Relaxed crystal structures

Fe3F8 (Amm2), relaxed in r2SCAN+U:
{"group": "Amm2", "cell": {"a": 3.87, "b": 20.692, "c": 3.907}, "sites": [["Fe", "2a", 0, 0, 0], ["Fe", "4d", 0, 0.1855, 0.9286], ["F", "2a", 0, 0, 0.4998], ["F", "2b", 0.5, 0, 0.9995], ["F", "4d", 0, 0.093, 0.0005], ["F", "4d", 0, 0.2101, 0.4321], ["F", "4e", 0.5, 0.1872, 0.9201]]}
